Relaxed surfaces of VPt8 (I4/mmm)

Miller indices refer to the conventional cell with roughly a = 8.3 Å, c = 3.9 Å. A slab's termination, or an adsorbate's site, needn't be the most stable one. Unless it was free, the lattice is the bulk crystal's, which may come from another functional.

A (301) slab (32 Pt and 4 V atoms, net moment 1.8 μB), relaxed in r2SCAN:
36
Lattice="8.2836 0 0 4.0905 7.2032 0 0 0 21.4182" pbc="T T F"
Pt 8.268 1.543 7.323
Pt 5.438 1.578 7.277
Pt 4.058 3.949 7.277
Pt 6.848 3.986 7.343
Pt 5.425 6.427 7.323
Pt 10.997 6.401 7.348
V 2.752 1.602 7.395
Pt 9.624 3.965 7.358
Pt 8.2 6.411 7.358
V 0.011 0.007 9.529
Pt 2.691 0.009 9.532
Pt 1.337 2.335 9.532
Pt 4.106 2.39 9.534
Pt 6.903 2.364 9.605
Pt 5.464 4.836 9.605
Pt 11.014 4.857 9.629
Pt 9.662 7.179 9.629
Pt 8.264 4.811 9.665
Pt 1.383 0.805 11.753
Pt 4.183 0.78 11.813
Pt 6.917 0.759 11.789
Pt 2.744 3.252 11.813
Pt 4.076 5.64 11.789
Pt 5.541 3.226 11.885
Pt 8.31 3.281 11.887
Pt 6.956 5.606 11.887
V 9.636 5.609 11.889
V 6.895 4.014 14.023
Pt 2.799 1.629 14.075
Pt 5.589 1.666 14.141
Pt 8.306 1.651 14.06
Pt 4.209 4.037 14.141
Pt 9.663 4.073 14.095
Pt 5.537 6.408 14.06
Pt 8.313 6.392 14.095
Pt 11.025 6.418 14.071

A (301) slab with S added as an adsorbate (32 Pt, 1 S and 4 V atoms, net moment 0.5 μB), relaxed in r2SCAN with the first 18 atoms held:
37
Lattice="8.2836 0 0 4.0905 7.2032 0 0 0 21.4182" pbc="T T F"
Pt 5.438 1.578 6.027
Pt 4.058 3.949 6.027
Pt 8.268 1.543 6.073
V 2.752 1.602 6.145
Pt 6.848 3.986 6.093
Pt 9.624 3.965 6.108
Pt 5.425 6.427 6.073
Pt 8.2 6.411 6.108
Pt 10.997 6.401 6.098
V 0.011 0.007 8.279
Pt 2.691 0.009 8.282
Pt 1.337 2.335 8.282
Pt 4.106 2.39 8.284
Pt 6.903 2.364 8.355
Pt 5.464 4.836 8.355
Pt 8.264 4.811 8.415
Pt 11.014 4.857 8.379
Pt 9.662 7.179 8.379
Pt 1.375 0.792 10.529
Pt 6.908 0.772 10.531
Pt 4.067 5.664 10.543
Pt 4.163 0.793 10.552
Pt 5.541 3.245 10.648
Pt 2.75 3.276 10.588
Pt 8.31 3.281 10.607
V 9.632 5.624 10.637
Pt 6.938 5.594 10.66
Pt 2.733 1.663 12.835
Pt 8.243 1.703 12.813
V 6.889 4 12.764
Pt 8.285 6.432 12.84
Pt 10.958 6.456 12.815
Pt 5.543 1.667 12.883
Pt 4.089 4.003 12.941
Pt 9.575 4.099 12.853
Pt 5.513 6.503 12.877
S 5.612 4.821 14.455

A (301) slab with S added as an adsorbate (32 Pt, 1 S and 4 V atoms, net moment 1.2 μB), relaxed in r2SCAN with the first 18 atoms held:
37
Lattice="8.2836 0 0 4.0905 7.2032 0 0 0 21.4182" pbc="T T F"
Pt 5.438 1.578 6.027
Pt 4.058 3.949 6.027
Pt 8.268 1.543 6.073
V 2.752 1.602 6.145
Pt 6.848 3.986 6.093
Pt 9.624 3.965 6.108
Pt 5.425 6.427 6.073
Pt 8.2 6.411 6.108
Pt 10.997 6.401 6.098
V 0.011 0.007 8.279
Pt 2.691 0.009 8.282
Pt 1.337 2.335 8.282
Pt 4.106 2.39 8.284
Pt 6.903 2.364 8.355
Pt 5.464 4.836 8.355
Pt 8.264 4.811 8.415
Pt 11.014 4.857 8.379
Pt 9.662 7.179 8.379
Pt 1.369 0.804 10.498
Pt 6.896 0.742 10.565
Pt 4.169 0.789 10.554
Pt 2.733 3.251 10.565
Pt 4.054 5.641 10.553
Pt 6.938 5.606 10.63
V 9.622 5.626 10.576
Pt 5.518 3.247 10.653
Pt 8.309 3.299 10.662
Pt 2.796 1.59 12.822
Pt 8.292 1.638 12.807
V 6.901 4.017 12.767
Pt 5.546 6.409 12.807
Pt 8.281 6.394 12.824
Pt 5.593 1.649 12.898
Pt 9.583 3.999 12.916
Pt 11.025 6.5 12.898
Pt 4.282 3.968 12.962
S 2.78 4.832 14.447

A (301) slab with S added as an adsorbate (32 Pt, 1 S and 4 V atoms, net moment 0.9 μB), relaxed in r2SCAN with the first 18 atoms held:
37
Lattice="8.2836 0 0 4.0905 7.2032 0 0 0 21.4182" pbc="T T F"
Pt 5.438 1.578 6.027
Pt 4.058 3.949 6.027
Pt 8.268 1.543 6.073
V 2.752 1.602 6.145
Pt 6.848 3.986 6.093
Pt 9.624 3.965 6.108
Pt 5.425 6.427 6.073
Pt 8.2 6.411 6.108
Pt 10.997 6.401 6.098
V 0.011 0.007 8.279
Pt 2.691 0.009 8.282
Pt 1.337 2.335 8.282
Pt 4.106 2.39 8.284
Pt 6.903 2.364 8.355
Pt 5.464 4.836 8.355
Pt 8.264 4.811 8.415
Pt 11.014 4.857 8.379
Pt 9.662 7.179 8.379
Pt 1.368 0.796 10.481
Pt 6.907 0.751 10.548
Pt 4.064 5.635 10.548
Pt 4.185 0.78 10.583
Pt 5.54 3.225 10.645
Pt 2.745 3.253 10.583
Pt 8.289 3.265 10.635
Pt 6.932 5.596 10.635
V 9.626 5.604 10.615
Pt 2.721 1.584 12.818
Pt 8.283 1.617 12.806
V 6.973 4.059 12.761
Pt 5.496 6.405 12.806
Pt 10.978 6.391 12.822
Pt 9.598 4.044 12.859
Pt 8.256 6.349 12.859
Pt 5.528 1.577 12.961
Pt 4.101 4.028 12.961
S 5.676 3.304 14.462
